Relaxed structures from a DFT study of Th at the coincidence interface of Ir(111) with Ti-terminated TiN(111)

They can include metastable forms and reference structures, such as a clean host or a free molecule. Learned potentials proposed many of the starting structures, and made any amorphous part.

A slab (Ir96N39ThTi52, net moment 8.2 μB), relaxed in r2SCAN with the first 42 atoms held:
188
Lattice="10.8748 0 0 -5.4374 9.4178 0 0 0 33.45" pbc="T T F"
N 9.21 0.513 12.511
N 1.273 1.18 12.511
N 4.221 1.892 12.548
N 7.12 2.71 12.548
N -0.82 3.412 12.482
N 2.065 4.091 12.491
N 4.962 4.812 12.548
N -2.931 5.579 12.491
N -0.003 6.277 12.458
N 2.887 7.002 12.482
N 5.82 7.72 12.511
N -2.076 8.417 12.482
N 0.857 9.162 12.491
Ti 2.953 0.66 13.664
Ti 5.983 1.402 13.664
Ti 8.821 2.228 13.664
Ti 0.802 2.857 13.676
Ti 3.657 3.531 13.664
Ti 6.663 4.481 13.664
Ti -1.256 5.127 13.667
Ti 1.619 5.767 13.667
Ti 4.529 6.525 13.664
Ti -3.367 7.29 13.676
Ti -0.372 7.937 13.667
Ti 2.556 8.684 13.676
Ti 5.435 9.417 13.651
Ir -0.034 1.551 15.805
Ir -1.351 3.859 15.848
Ir -0.003 6.277 15.814
Ir 2.764 6.319 15.848
Ir 4.106 8.614 15.805
Ir -4.081 8.667 15.805
Ir -1.423 8.653 15.848
Ir 8.103 1.493 15.865
Ir 2.675 1.649 15.865
Ir 1.406 3.979 15.853
Ir -2.698 6.206 15.853
Ir 5.525 6.271 15.865
Ir 1.283 8.647 15.853
Ir 5.364 1.596 15.988
Ir 6.804 3.847 15.988
Ir 4.135 3.97 15.988
Th 5.017 4.813 4.152
Ti 2.925 0.731 6.492
Ti 5.84 1.494 6.492
Ti 8.768 2.183 6.489
Ti 0.849 2.898 6.487
Ti 3.789 3.644 6.537
Ti 6.653 4.355 6.537
Ti -1.265 5.063 6.492
Ti 1.717 5.782 6.487
Ti 4.605 6.482 6.53
Ti -3.385 7.21 6.486
Ti -0.424 7.969 6.489
Ti 2.513 8.689 6.491
Ti 5.429 9.401 6.485
N 4.6 0.243 7.595
N 7.519 0.969 7.593
N -0.42 1.69 7.588
N 2.496 2.393 7.616
N 8.382 3.859 7.616
N 0.42 4.59 7.589
N -1.681 6.76 7.59
N 1.253 7.484 7.59
N 4.17 8.23 7.611
N -3.765 8.925 7.589
N 5.434 3.139 7.67
N 3.346 5.309 7.665
N 6.266 6.032 7.664
Ti 9.193 0.496 8.808
Ti 1.247 1.192 8.808
Ti 4.176 1.917 8.83
Ti 7.117 2.655 8.831
Ti -0.829 3.38 8.811
Ti 2.078 4.09 8.819
Ti -2.92 5.555 8.818
Ti 0.001 6.277 8.796
Ti 2.918 7.012 8.821
Ti 5.848 7.737 8.818
Ti -2.093 8.449 8.803
Ti 0.837 9.18 8.801
Ti 5.013 4.824 8.894
N -0.421 7.968 10.044
N 10.868 0.001 10.062
N 2.925 0.709 10.062
N 5.856 1.451 10.074
N 8.788 2.181 10.066
N 0.84 2.887 10.059
N 3.758 3.608 10.086
N 6.691 4.345 10.086
N -1.252 5.07 10.051
N 1.669 5.794 10.052
N 4.587 6.525 10.076
N -3.355 7.239 10.058
N 2.503 8.706 10.056
Ti 4.614 0.231 11.316
Ti 7.542 0.973 11.31
Ti -0.409 1.695 11.291
Ti 2.509 2.394 11.307
Ti 8.358 3.877 11.313
Ti 0.42 4.588 11.308
Ti 3.326 5.303 11.324
Ti 6.254 6.046 11.318
Ti -1.679 6.755 11.307
Ti 1.247 7.492 11.307
Ti 4.17 8.215 11.291
Ti -3.764 8.92 11.295
Ti 5.435 3.134 11.358
Ir 1.344 0.803 18.115
Ir 9.502 0.763 18.115
Ir 0.006 3.152 18.118
Ir -1.343 5.479 18.135
Ir 1.357 5.517 18.135
Ir -2.714 7.833 18.119
Ir -0.025 7.837 18.136
Ir 2.699 7.848 18.119
Ir 5.457 7.848 18.115
Ir 4.033 0.782 18.155
Ir 6.756 0.759 18.152
Ir 5.434 3.138 18.193
Ir 8.176 3.102 18.156
Ir 2.713 3.184 18.151
Ir 4.094 5.53 18.155
Ir 6.833 5.472 18.151
Ir 8.152 0 20.343
Ir -1.349 2.341 20.345
Ir 1.36 2.354 20.343
Ir 0.008 4.705 20.344
Ir -1.369 7.055 20.345
Ir 1.354 7.072 20.345
Ir 4.08 7.079 20.345
Ir 6.795 7.06 20.343
Ir -2.737 9.411 20.345
Ir 5.435 9.416 20.334
Ir 6.797 2.344 20.364
Ir 4.067 2.356 20.364
Ir -2.708 4.693 20.354
Ir 2.723 4.726 20.354
Ir 5.442 4.714 20.364
Ir -0.021 9.413 20.354
Ir -0.001 1.566 22.577
Ir 2.713 1.565 22.578
Ir 5.434 1.566 22.578
Ir 8.158 1.566 22.578
Ir -1.359 3.921 22.571
Ir 1.357 3.922 22.57
Ir 4.074 3.924 22.578
Ir 6.797 3.923 22.578
Ir -2.721 6.278 22.57
Ir -0.002 6.277 22.564
Ir 2.717 6.28 22.571
Ir 5.435 6.282 22.578
Ir -4.083 8.632 22.577
Ir -1.365 8.63 22.571
Ir 1.358 8.632 22.57
Ir 4.077 8.634 22.577
Ir 1.357 0.782 24.786
Ir 4.075 0.782 24.783
Ir 6.795 0.782 24.782
Ir 9.515 0.783 24.787
Ir 0 3.138 24.782
Ir 2.716 3.139 24.782
Ir 5.436 3.138 24.784
Ir 8.157 3.137 24.783
Ir -1.359 5.491 24.779
Ir 1.357 5.494 24.779
Ir 4.076 5.495 24.783
Ir 6.796 5.492 24.782
Ir -2.721 7.845 24.782
Ir -0.004 7.846 24.779
Ir 2.715 7.848 24.783
Ir 5.435 7.848 24.787
Ir 8.154 0.001 26.956
Ir -1.359 2.353 26.955
Ir 1.361 2.352 26.956
Ir 4.077 2.352 26.954
Ir 6.795 2.353 26.954
Ir 0.001 4.707 26.952
Ir 2.718 4.708 26.953
Ir 5.436 4.707 26.954
Ir 8.156 4.706 26.953
Ir -1.361 7.06 26.952
Ir 1.358 7.063 26.952
Ir 4.076 7.063 26.956
Ir 6.794 7.06 26.956
Ir -2.72 9.415 26.956
Ir -0.003 9.416 26.953
Ir 5.436 9.416 26.958

A slab (Ir95N39ThTi52, net moment 8.3 μB), relaxed in r2SCAN with the first 42 atoms held:
187
Lattice="10.8748 0 0 -5.4374 9.4178 0 0 0 33.45" pbc="T T F"
N 9.21 0.513 12.511
N 1.273 1.18 12.511
N 4.221 1.892 12.548
N 7.12 2.71 12.548
N -0.82 3.412 12.482
N 2.065 4.091 12.491
N 4.962 4.812 12.548
N -2.931 5.579 12.491
N -0.003 6.277 12.458
N 2.887 7.002 12.482
N 5.82 7.72 12.511
N -2.076 8.417 12.482
N 0.857 9.162 12.491
Ti 2.953 0.66 13.664
Ti 5.983 1.402 13.664
Ti 8.821 2.228 13.664
Ti 0.802 2.857 13.676
Ti 3.657 3.531 13.664
Ti 6.663 4.481 13.664
Ti -1.256 5.127 13.667
Ti 1.619 5.767 13.667
Ti 4.529 6.525 13.664
Ti -3.367 7.29 13.676
Ti -0.372 7.937 13.667
Ti 2.556 8.684 13.676
Ti 5.435 9.417 13.651
Ir -0.034 1.551 15.805
Ir -1.351 3.859 15.848
Ir -0.003 6.277 15.814
Ir 2.764 6.319 15.848
Ir 4.106 8.614 15.805
Ir -4.081 8.667 15.805
Ir -1.423 8.653 15.848
Ir 8.103 1.493 15.865
Ir 2.675 1.649 15.865
Ir 1.406 3.979 15.853
Ir -2.698 6.206 15.853
Ir 5.525 6.271 15.865
Ir 1.283 8.647 15.853
Ir 5.364 1.596 15.988
Ir 6.804 3.847 15.988
Ir 4.135 3.97 15.988
Ti 2.925 0.724 6.503
Ti 5.852 1.448 6.508
Ti 8.779 2.171 6.503
Ti 0.834 2.896 6.502
Ti 3.762 3.62 6.509
Ti 6.687 4.344 6.508
Ti -1.259 5.067 6.503
Ti 1.672 5.795 6.503
Ti 4.598 6.518 6.503
Ti -3.351 7.243 6.502
Ti -0.424 7.969 6.503
Ti 2.506 8.693 6.502
Ti 5.434 9.417 6.499
N 4.599 0.241 7.615
N 7.526 0.968 7.614
N -0.419 1.69 7.61
N 2.51 2.411 7.614
N 5.434 3.138 7.619
N 8.361 3.862 7.615
N 0.416 4.585 7.61
N 3.344 5.309 7.615
N 6.267 6.034 7.615
N -1.678 6.76 7.61
N 1.252 7.486 7.61
N 4.178 8.21 7.61
N -3.768 8.931 7.61
Ti 9.199 0.485 8.817
Ti 1.255 1.204 8.817
Ti 4.185 1.929 8.829
Ti 7.106 2.659 8.829
Ti -0.842 3.381 8.82
Ti 2.087 4.098 8.818
Ti 5.013 4.824 8.829
Ti -2.935 5.556 8.818
Ti -0.003 6.277 8.812
Ti 2.925 6.998 8.82
Ti 5.85 7.725 8.817
Ti -2.091 8.452 8.819
Ti 0.839 9.177 8.818
N 2.929 0.716 10.066
N 5.856 1.452 10.075
N 8.784 2.179 10.066
N 0.841 2.892 10.06
N 3.763 3.615 10.076
N 6.683 4.346 10.076
N -1.259 5.07 10.054
N 1.67 5.793 10.054
N 4.59 6.518 10.066
N -3.356 7.239 10.06
N -0.421 7.968 10.054
N 2.506 8.7 10.06
N 5.434 9.416 10.063
Ti 4.613 0.233 11.319
Ti 7.543 0.977 11.312
Ti -0.409 1.695 11.296
Ti 2.509 2.391 11.313
Ti 8.36 3.878 11.319
Ti 0.423 4.585 11.309
Ti 3.33 5.301 11.319
Ti 6.251 6.044 11.312
Ti -1.681 6.753 11.309
Ti 1.249 7.491 11.309
Ti 4.168 8.217 11.297
Ti -3.768 8.919 11.297
Ti 5.434 3.137 11.352
Ir 1.341 0.799 18.115
Ir 6.757 0.76 18.148
Ir 9.503 0.765 18.111
Ir 0.006 3.153 18.12
Ir -1.341 5.479 18.138
Ir 1.358 5.517 18.131
Ir -2.713 7.83 18.12
Ir -0.025 7.836 18.131
Ir 2.7 7.848 18.125
Ir 5.459 7.847 18.111
Ir 4.039 0.78 18.158
Ir 5.437 3.139 18.195
Ir 8.177 3.103 18.159
Ir 2.715 3.19 18.15
Ir 4.097 5.53 18.152
Ir 6.834 5.472 18.155
Ir 0.013 0.007 20.311
Ir 5.401 0.003 20.333
Ir 8.153 0 20.345
Ir -1.348 2.341 20.347
Ir 1.36 2.356 20.35
Ir 0.009 4.705 20.345
Ir 2.725 4.707 20.334
Ir -1.368 7.054 20.345
Ir 1.356 7.073 20.345
Ir 4.08 7.08 20.346
Ir 6.795 7.06 20.345
Ir 6.799 2.344 20.366
Ir 4.07 2.357 20.371
Ir -2.707 4.693 20.36
Ir 5.443 4.714 20.366
Ir -2.737 9.41 20.352
Ir 2.718 6.266 22.548
Ir 1.345 8.641 22.549
Ir 0.004 1.567 22.581
Ir 2.714 1.565 22.579
Ir 5.431 1.569 22.582
Ir 8.16 1.556 22.588
Ir -1.359 3.921 22.578
Ir 1.359 3.917 22.573
Ir 4.074 3.922 22.582
Ir 6.799 3.924 22.586
Ir -2.72 6.278 22.579
Ir 0.006 6.283 22.57
Ir 5.428 6.286 22.587
Ir -4.08 8.634 22.582
Ir -1.367 8.635 22.573
Ir 4.093 8.642 22.558
Ir 1.366 0.787 24.806
Ir 4.07 0.786 24.802
Ir 6.759 0.847 24.776
Ir 9.555 0.845 24.786
Ir 0.004 3.135 24.807
Ir 2.719 3.131 24.802
Ir 5.436 3.138 24.808
Ir 8.159 3.14 24.796
Ir 1.32 5.426 24.767
Ir 4.112 5.431 24.779
Ir -1.36 5.491 24.793
Ir 6.801 5.492 24.795
Ir -2.72 7.848 24.807
Ir -0.079 7.848 24.767
Ir 5.507 7.85 24.786
Th 2.707 7.844 25.091
Ir 2.723 0.006 26.972
Ir 1.37 2.35 26.971
Ir 4.073 2.349 26.971
Ir -1.357 2.374 26.985
Ir 6.8 2.369 26.982
Ir -2.717 4.708 26.964
Ir -0.008 4.703 26.98
Ir 2.72 4.731 26.986
Ir 5.455 4.701 26.982
Ir -4.061 7.053 26.986
Ir -1.368 7.053 26.979
Ir 0.019 9.405 26.984
Ir 5.422 9.408 26.991
Ir 8.162 0.097 27.264
Ir 1.28 7.016 27.281
Ir 4.165 7.016 27.262

A slab (Ir96N39ThTi52, net moment 8.4 μB), relaxed in r2SCAN with the first 42 atoms held:
188
Lattice="10.8748 0 0 -5.4374 9.4178 0 0 0 33.45" pbc="T T F"
N 9.21 0.513 12.511
N 1.273 1.18 12.511
N 4.221 1.892 12.548
N 7.12 2.71 12.548
N -0.82 3.412 12.482
N 2.065 4.091 12.491
N 4.962 4.812 12.548
N -2.931 5.579 12.491
N -0.003 6.277 12.458
N 2.887 7.002 12.482
N 5.82 7.72 12.511
N -2.076 8.417 12.482
N 0.857 9.162 12.491
Ti 2.953 0.66 13.664
Ti 5.983 1.402 13.664
Ti 8.821 2.228 13.664
Ti 0.802 2.857 13.676
Ti 3.657 3.531 13.664
Ti 6.663 4.481 13.664
Ti -1.256 5.127 13.667
Ti 1.619 5.767 13.667
Ti 4.529 6.525 13.664
Ti -3.367 7.29 13.676
Ti -0.372 7.937 13.667
Ti 2.556 8.684 13.676
Ti 5.435 9.417 13.651
Ir -0.034 1.551 15.805
Ir -1.351 3.859 15.848
Ir -0.003 6.277 15.814
Ir 2.764 6.319 15.848
Ir 4.106 8.614 15.805
Ir -4.081 8.667 15.805
Ir -1.423 8.653 15.848
Ir 8.103 1.493 15.865
Ir 2.675 1.649 15.865
Ir 1.406 3.979 15.853
Ir -2.698 6.206 15.853
Ir 5.525 6.271 15.865
Ir 1.283 8.647 15.853
Ir 5.364 1.596 15.988
Ir 6.804 3.847 15.988
Ir 4.135 3.97 15.988
Th 5.441 3.143 4.154
Ti 2.949 0.748 6.488
Ti 5.847 1.479 6.544
Ti 8.746 2.18 6.488
Ti 0.842 2.896 6.489
Ti 3.791 3.61 6.545
Ti 6.665 4.324 6.545
Ti -1.269 5.062 6.492
Ti 1.681 5.789 6.492
Ti 4.607 6.484 6.488
Ti -3.355 7.236 6.489
Ti -0.423 7.981 6.492
Ti 2.503 8.7 6.489
Ti 5.434 9.417 6.476
N 4.581 0.235 7.619
N 7.545 0.97 7.618
N -0.42 1.692 7.586
N 2.502 2.394 7.618
N 8.375 3.85 7.619
N 0.415 4.587 7.596
N 3.347 5.328 7.619
N 6.256 6.049 7.618
N -1.676 6.76 7.596
N 1.252 7.484 7.596
N 4.176 8.208 7.586
N -3.765 8.931 7.586
N 5.434 3.138 7.715
Ti 9.206 0.486 8.805
Ti 1.253 1.198 8.805
Ti -0.835 3.377 8.811
Ti 2.087 4.098 8.812
Ti -2.934 5.557 8.812
Ti -0.003 6.277 8.8
Ti 2.925 7.006 8.81
Ti 5.846 7.73 8.805
Ti -2.098 8.448 8.81
Ti 0.839 9.176 8.811
Ti 4.176 1.919 8.856
Ti 7.119 2.658 8.856
Ti 5.009 4.837 8.856
N -1.257 5.069 10.048
N 1.669 5.795 10.049
N -0.422 7.966 10.049
N 2.923 0.709 10.068
N 5.857 1.448 10.087
N 8.793 2.177 10.068
N 0.842 2.89 10.056
N 3.76 3.616 10.087
N 6.686 4.349 10.087
N 4.587 6.527 10.068
N -3.359 7.239 10.056
N 2.508 8.702 10.056
N 5.434 9.416 10.061
Ti 4.614 0.23 11.319
Ti 7.543 0.973 11.312
Ti -0.411 1.695 11.291
Ti 2.505 2.394 11.312
Ti 8.362 3.881 11.319
Ti 0.422 4.586 11.306
Ti 3.327 5.302 11.319
Ti 6.255 6.046 11.312
Ti -1.68 6.754 11.306
Ti 1.249 7.491 11.306
Ti 4.169 8.215 11.292
Ti -3.767 8.921 11.292
Ti 5.434 3.138 11.359
Ir 1.344 0.803 18.115
Ir 9.502 0.763 18.115
Ir 0.006 3.153 18.118
Ir -1.343 5.479 18.135
Ir 1.357 5.517 18.135
Ir -2.714 7.833 18.119
Ir -0.025 7.837 18.136
Ir 2.699 7.848 18.118
Ir 5.457 7.848 18.115
Ir 4.033 0.782 18.155
Ir 6.756 0.759 18.152
Ir 5.434 3.138 18.193
Ir 8.176 3.102 18.156
Ir 2.713 3.184 18.151
Ir 4.094 5.53 18.155
Ir 6.833 5.472 18.151
Ir 8.152 0 20.343
Ir -1.349 2.342 20.345
Ir 1.36 2.354 20.343
Ir 0.008 4.705 20.344
Ir -1.369 7.055 20.344
Ir 1.354 7.072 20.344
Ir 4.08 7.079 20.345
Ir 6.795 7.06 20.343
Ir -2.737 9.412 20.345
Ir 5.435 9.417 20.333
Ir 6.797 2.344 20.364
Ir 4.067 2.356 20.364
Ir -2.708 4.693 20.353
Ir 2.723 4.726 20.353
Ir 5.442 4.714 20.364
Ir -0.021 9.413 20.354
Ir -0.001 1.566 22.576
Ir 2.712 1.566 22.578
Ir 5.434 1.566 22.578
Ir 8.158 1.566 22.578
Ir -1.359 3.921 22.57
Ir 1.357 3.922 22.57
Ir 4.074 3.925 22.577
Ir 6.797 3.923 22.578
Ir -2.721 6.278 22.57
Ir -0.002 6.277 22.564
Ir 2.717 6.281 22.571
Ir 5.435 6.282 22.578
Ir -4.083 8.632 22.577
Ir -1.365 8.631 22.571
Ir 1.358 8.632 22.57
Ir 4.077 8.634 22.576
Ir 1.357 0.783 24.786
Ir 4.075 0.782 24.783
Ir 6.795 0.783 24.782
Ir 9.515 0.783 24.787
Ir 0 3.138 24.782
Ir 2.716 3.139 24.782
Ir 5.436 3.138 24.783
Ir 8.157 3.137 24.783
Ir -1.359 5.491 24.779
Ir 1.357 5.495 24.779
Ir 4.076 5.495 24.783
Ir 6.796 5.493 24.782
Ir -2.721 7.845 24.782
Ir -0.004 7.846 24.779
Ir 2.715 7.849 24.783
Ir 5.435 7.848 24.786
Ir 8.154 0.001 26.956
Ir -1.359 2.354 26.956
Ir 1.361 2.353 26.956
Ir 4.077 2.353 26.954
Ir 6.795 2.354 26.954
Ir 0.001 4.707 26.952
Ir 2.718 4.708 26.953
Ir 5.436 4.707 26.954
Ir 8.155 4.706 26.953
Ir -1.361 7.06 26.952
Ir 1.357 7.063 26.952
Ir 4.076 7.063 26.955
Ir 6.794 7.06 26.955
Ir -2.72 9.415 26.955
Ir -0.003 9.417 26.953
Ir 5.436 9.417 26.958
